Relaxed point defects in Pd3Al2 (Pnma)

Each is one defect in a periodic cell, named by the atoms that it adds and removes. Nearby atoms may have rearranged, and its site needn't be the most stable one. Unless it was free, the lattice is the bulk crystal's, which may come from another functional.

One interstitial H atom (Al16HPd24), relaxed in r2SCAN with the lattice free:
41
Lattice="5.3392 0.0007 13.1167 0.0429 4.0679 -13.1342 -0.0861 0.0017 26.269" pbc="T T T"
Al 0.116 3.046 -8.673
Pd 0.806 3.053 -6.014
Pd 1.359 3.047 -3.129
Al 0.849 3.048 -0.706
Pd 3.531 3.037 -0.596
Pd 0.208 3.035 1.781
Al 2.795 3.01 2.023
Pd 1.371 1.008 3.417
Al 0.061 3.035 4.462
Pd 2.859 3.041 4.751
Al 1.798 1.006 5.86
Pd 0.765 3.032 7.115
Al 3.466 3.038 7.246
Pd 2.452 1.007 8.354
Pd 4.006 3.036 9.66
Pd 1.315 3.036 10.004
Al 2.585 1.007 11.024
Pd 5.172 1.007 11.289
Al 0.806 3.034 12.428
Pd 3.488 3.044 12.54
Pd 1.856 1.007 13.679
Al 4.528 1.008 13.751
Pd 0.159 3.048 14.916
Al 2.746 3.07 15.167
Pd 4.036 1.018 16.191
Pd 1.298 1.011 16.56
H 2.829 0.892 17.472
Pd 2.804 3.041 17.892
Al 1.669 1.013 19.09
Pd 4.467 1.008 19.155
Al 3.425 3.045 20.378
Pd 2.421 1.008 21.504
Al 5.215 1.009 21.781
Pd 3.963 3.048 22.794
Al 2.537 1.007 24.155
Pd 5.116 1.007 24.435
Pd 1.798 1.007 26.777
Al 4.488 1.007 26.929
Pd 3.963 1.006 29.362
Pd 4.409 1.01 32.259
Al 5.171 1.008 34.897
